Relaxed structures: I41/amd Sn(110) on Pm-3m TbMg(110)

6 cells of Sn(110) on 4 of TbMg(110), with [001] along [1-11]; the film is strained by +4.2% and −1.2% in the plane and −0.8% along its normal. The learned potential PET-MAD placed the film on the substrate, for up to three pairs of terminations. DFT then relaxed up to 6 Å on each side of the interface, with the rest of the substrate held and the rest of the film rigid, and the same atoms of each slab alone.

The interface (Mg20Sn36Tb20), relaxed in r2SCAN+rVV10:
76
Lattice="3.7885 5.3577 0 -11.3655 5.3577 0 0 0 38.4" pbc="T T F"
Mg -1.896 2.669 7.617
Mg -9.473 8.027 7.617
Mg -5.684 8.027 7.617
Mg -1.896 8.027 7.617
Tb -7.578 5.347 7.774
Tb -3.789 5.347 7.774
Tb -0.001 5.347 7.774
Tb -7.578 10.705 7.774
Tb -3.793 2.677 10.29
Tb -0.005 2.677 10.29
Tb -7.582 8.035 10.29
Tb -3.793 8.035 10.29
Mg -9.472 5.358 10.377
Mg -5.683 5.358 10.377
Mg -1.895 5.358 10.377
Mg 1.894 5.358 10.377
Tb 0 0 13.01
Mg -5.683 2.679 13.01
Mg -1.894 2.679 13.01
Mg 1.894 2.679 13.01
Tb -7.577 5.358 13.01
Tb -3.789 5.358 13.01
Tb 0 5.358 13.01
Mg -5.683 8.037 13.01
Mg -9.427 5.391 15.557
Mg 1.891 5.37 15.576
Tb -7.573 8.045 15.61
Tb -3.766 2.709 15.731
Tb -0.006 2.737 15.651
Tb -3.824 8.025 15.68
Mg -5.71 5.36 15.781
Mg -1.915 5.396 15.922
Tb -11.297 5.443 18.052
Mg -9.369 8.125 18.24
Mg -5.935 7.923 18.312
Tb -7.786 5.269 18.371
Tb 0.34 5.579 18.394
Mg -2.084 7.805 18.421
Mg -1.5 2.921 18.504
Tb -4.036 5.144 18.682
Sn 0.991 1.426 20.63
Sn -3.588 2.445 20.57
Sn -4.111 8.42 20.56
Sn 2.645 4.473 20.721
Sn -1.71 5.383 20.732
Sn -6.136 6.228 20.844
Sn 0.096 3.657 22.377
Sn -4.364 4.531 22.474
Sn -8.813 5.275 22.579
Sn -7.075 8.312 22.732
Sn -1.979 1.178 22.814
Sn -2.632 7.387 22.874
Sn 1.964 2.808 24.686
Sn -2.263 3.868 24.687
Sn -6.711 4.732 24.694
Sn -0.514 6.371 24.732
Sn -5.026 7.247 24.735
Sn -11.132 5.65 24.752
Sn -1.079 2.005 26.801
Sn -5.499 2.898 26.801
Sn 0.815 4.684 26.801
Sn -3.605 5.577 26.801
Sn -8.025 6.47 26.801
Sn -6.131 9.149 26.801
Sn -3.298 2.441 28.86
Sn -1.404 5.119 28.86
Sn -5.824 6.012 28.86
Sn -10.244 6.905 28.86
Sn -3.93 8.691 28.86
Sn -8.35 9.584 28.86
Sn -0.107 3.355 30.86
Sn -4.527 4.248 30.86
Sn -8.946 5.141 30.86
Sn 1.788 6.034 30.86
Sn -2.632 6.927 30.86
Sn -7.052 7.82 30.86

The strained slab of I41/amd Sn(110) alone (Sn36), relaxed in r2SCAN+rVV10:
36
Lattice="3.7885 5.3577 0 -11.3655 5.3577 0 0 0 24" pbc="T T F"
Sn 0.566 1.42 6.899
Sn -3.857 2.306 6.904
Sn 2.462 4.098 6.901
Sn -1.959 4.992 6.899
Sn -6.378 5.888 6.896
Sn -4.491 8.557 6.906
Sn -1.933 1.044 8.784
Sn -0.04 3.723 8.781
Sn -4.464 4.613 8.779
Sn -8.88 5.508 8.779
Sn -2.57 7.291 8.787
Sn -6.992 8.184 8.788
Sn 0.045 0.103 10.936
Sn 1.929 2.777 10.939
Sn -2.489 3.67 10.936
Sn -6.904 4.566 10.935
Sn -0.593 6.349 10.938
Sn -5.015 7.242 10.939
Sn -0.839 2.158 13.006
Sn -5.259 3.051 13.006
Sn 1.056 4.837 13.006
Sn -3.364 5.73 13.006
Sn -7.784 6.623 13.006
Sn -5.89 9.302 13.006
Sn -3.058 2.594 15.065
Sn -1.164 5.273 15.065
Sn -5.583 6.166 15.065
Sn -10.003 7.059 15.065
Sn -3.689 8.845 15.065
Sn -8.109 9.737 15.065
Sn -1.76 0.83 17.065
Sn 0.134 3.509 17.065
Sn -4.286 4.402 17.065
Sn -8.706 5.295 17.065
Sn -2.392 7.081 17.065
Sn -6.811 7.973 17.065
